Relaxed point defects in Ti5VC5 (C2/m)

Each is one defect in a periodic cell, named by the atoms that it adds and removes. Nearby atoms may have rearranged, and its site needn't be the most stable one. Unless it was free, the lattice is the bulk crystal's, which may come from another functional.

One interstitial Co atom (C30CoTi30V6), relaxed in PBEsol with the lattice free:
67
Lattice="-2.8711 -6.366 -5.6989 2.8436 -6.4256 5.7791 -9.5677 -0.0204 -0.0134" pbc="T T T"
Ti -2.851 -6.412 -5.653
Ti -9.666 -6.378 -4.697
C -4.777 -6.388 -4.728
C -6.729 -8.525 -3.763
C -6.707 -4.265 -3.803
Ti -1.895 -8.494 -3.67
Ti -6.702 -6.392 -3.712
C -1.925 -6.376 -3.749
Ti -1.908 -4.249 -3.732
V -8.593 -4.242 -2.884
V -8.628 -8.521 -2.803
C -3.84 -8.522 -2.818
C -8.618 -6.374 -2.81
V -3.834 -6.392 -2.828
C -3.821 -4.257 -2.843
Ti -5.741 -4.263 -1.96
C -5.737 -10.653 -1.855
Ti -5.777 -8.517 -1.931
Ti -10.528 -6.376 -1.895
C -5.754 -6.387 -1.879
C -10.509 -4.237 -1.944
C -10.519 -8.523 -1.849
Ti -2.761 -4.263 -0.961
C -7.618 -4.221 -0.974
Ti -7.482 -2.101 -0.987
C -2.88 -2.133 -0.952
Ti -7.565 -10.652 -0.915
C -2.903 -10.667 -0.904
Ti -2.802 -8.555 -0.947
C -7.685 -8.518 -0.904
Ti -7.604 -6.363 -0.922
C -2.95 -6.402 -0.939
Ti -9.49 -3.847 -0.162
Ti -4.851 -6.418 0.023
Ti -4.772 -2.131 0.017
Ti -4.802 -10.68 0.059
Ti -0.032 -8.432 0.087
Co -0.28 -5.646 0.755
C -6.701 -10.681 1.025
Ti -6.799 -8.563 1.027
C -1.956 -8.575 1.016
Ti -2.234 -6.511 0.999
C -6.673 -6.415 1.024
Ti -6.803 -4.274 1.017
C -1.861 -4.316 0.97
C -6.678 -2.144 0.983
Ti -2.035 -2.144 1.01
Ti -2.04 -10.684 1.056
C 0.918 -4.298 1.904
Ti -3.859 -8.572 2.042
C 0.933 -8.566 1.97
C -3.947 -6.426 1.988
Ti -3.837 -4.289 2.009
Ti -8.449 -6.513 2.125
C -0.949 -6.423 2.828
C -5.756 -8.551 2.934
V -0.973 -8.549 2.931
C -5.748 -4.281 2.907
V -0.967 -4.28 2.897
V -5.735 -6.42 2.959
Ti -7.687 -8.555 3.786
Ti -2.877 -6.413 3.787
Ti -7.671 -4.297 3.783
C -2.846 -8.546 3.864
C -7.608 -6.426 3.952
C -4.798 -6.414 4.825
Ti 0.092 -6.423 4.8
